Ca4As2Se (P-6m2)

This crystal was built from Ca4Sb2Se (P-6m2; itself a randomly generated crystal) by replacing Sb by As.

VASP relaxed the cell in PBEsol, with PBE PAW potentials (Ca_sv, As, Se), a 450 eV cutoff, Gaussian smearing of 0.02 eV. That geometry also served for the hybrid HSE06@PBE (GPAW) and PBE (Quantum ESPRESSO). A copy was also relaxed with the machine-learned potential SevenNet-0.

Computing times, on virtual CPUs of a shared server
Method | k-points | One run
PBEsol (VASP) | 6×6×2 | not given
PBE (Quantum ESPRESSO) | 6×6×2 | 2.4 min on 1 CPU
HSE06@PBE (GPAW) | 3×3×1 | not given
SevenNet-0 | n/a | under 1 s on 1 CPU
One run is the wall time to compute the 7-atom cell from scratch, at fixed geometry with those k-points, plus any analysis of its bands, orbitals and charges, which differs between methods.

A machine-learned potential finds that this structure, once disturbed, distorts and gains at least 24 meV per atom.

Band gap (eV): PBEsol gives 1.10, HSE06@PBE gives 1.78, PBE gives 1.19
Formation energy (eV/atom): PBEsol gives −1.234, SevenNet-0 gives −1.270
Volume per atom (Å³): PBEsol gives 30.16, SevenNet-0 gives 30.97
Bulk modulus (GPa): PBEsol gives 40
Harmonic-mean hole mass (m_e): PBEsol gives 0.42, PBE gives 0.45
Shear modulus (GPa): PBEsol gives 10

In PBEsol the gap is direct; the valence edge is mainly As p; the conduction edge is mainly As s and Ca s.

At 0 K, PBEsol finds it unstable, with imaginary vibration at the zone centre (down to 28i cm⁻¹).

The crystal is hexagonal (P-6m2). Its primitive cell in POSCAR format:
Ca4As2Se
1.0
4.7316 0 0
-2.3658 4.0977 0
0 0 10.8894
Ca Se As
4 1 2
Direct
0.3333 0.6667 0.5
0.6667 0.3333 0.7596
0 0 0
0.6667 0.3333 0.2404
0.6667 0.3333 0.5
0.3333 0.6667 0.1683
0.3333 0.6667 0.8317